Relaxed surfaces of HfCuGeAs (P4/nmm)

Miller indices refer to the conventional cell with roughly a = 3.7 Å, c = 9.5 Å. A slab's termination, or an adsorbate's site, needn't be the most stable one. Unless it was free, the lattice is the bulk crystal's, which may come from another functional.

A (001) slab with H added as an adsorbate (4 As, 4 Cu, 4 Ge, 1 H and 4 Hf atoms), relaxed in RPBE with the first 8 atoms held:
17
Lattice="3.7526 3.7526 0 -3.7526 3.7526 0 0 0 22.9603" pbc="T T F"
As -0.938 2.814 6.27
As 2.814 2.814 6.27
Hf 0.938 0.938 7.109
Hf 0.938 4.691 7.109
Ge -0.938 0.938 9.356
Ge -2.814 2.814 9.356
Ge 0.938 2.814 9.356
Ge -0.938 4.691 9.356
Hf -0.938 2.814 11.515
Hf 2.814 2.814 11.586
As 0.938 0.938 12.443
As 0.938 4.691 12.443
Cu -0.938 0.954 14.141
Cu -2.798 2.814 14.141
Cu 0.922 2.814 14.141
Cu -0.938 4.675 14.141
H -0.938 2.814 14.567

A (001) slab with H added as an adsorbate (4 As, 4 Cu, 4 Ge, 1 H and 4 Hf atoms), relaxed in RPBE with the first 8 atoms held:
17
Lattice="3.7526 3.7526 0 -3.7526 3.7526 0 0 0 22.9603" pbc="T T F"
Cu -0.938 0.938 6.391
Cu -2.814 2.814 6.391
Cu 0.938 2.814 6.391
Cu -0.938 4.691 6.391
As 0.938 0.938 8.035
As 0.938 4.691 8.035
Hf -0.938 2.814 8.919
Hf 2.814 2.814 8.919
Ge 0.943 2.814 11.124
Ge -0.938 4.696 11.124
Ge 2.814 4.685 11.124
Ge 0.933 6.567 11.124
Hf 0.938 0.938 13.343
Hf 0.938 4.691 13.343
As -0.938 2.814 14.229
As 2.814 2.814 14.281
H 2.814 2.814 15.811

A (001) slab (4 As, 4 Cu, 4 Ge and 4 Hf atoms), relaxed in RPBE with the first 8 atoms held:
16
Lattice="3.7526 3.7526 0 -3.7526 3.7526 0 0 0 22.9603" pbc="T T F"
As -0.938 2.814 6.27
As 2.814 2.814 6.27
Hf 0.938 0.938 7.109
Hf 0.938 4.691 7.109
Ge -0.938 0.938 9.356
Ge -2.814 2.814 9.356
Ge 0.938 2.814 9.356
Ge -0.938 4.691 9.356
Hf -0.938 2.814 11.556
Hf 2.814 2.814 11.556
As 0.938 0.938 12.418
As 0.938 4.691 12.418
Cu -0.938 0.938 14.075
Cu -2.815 2.814 14.075
Cu 0.939 2.814 14.075
Cu -0.938 4.691 14.075
